Relaxed structures from a DFT study of gaseous NiF; name: nickel monofluoride

They can include metastable forms and fragments. An ion may have rearranged or come apart. Learned potentials proposed many of the starting structures.

The neutral form of NiF (1 F and 1 Ni atoms, doublet), relaxed in ωB97X-D3(BJ):
2
pbc="F F F"
Ni -0.175 -0.356 -0.796
F 0.175 0.356 0.796

The cation of NiF (1 F and 1 Ni atoms, charge +1, triplet), relaxed in ωB97X-D3(BJ):
2
pbc="F F F"
Ni -0.159 -0.35 -0.746
F 0.159 0.35 0.746

The anion of NiF (1 F and 1 Ni atoms, charge -1, triplet), relaxed in ωB97X-D3(BJ):
2
pbc="F F F"
Ni -0.179 -0.376 -0.827
F 0.179 0.376 0.827
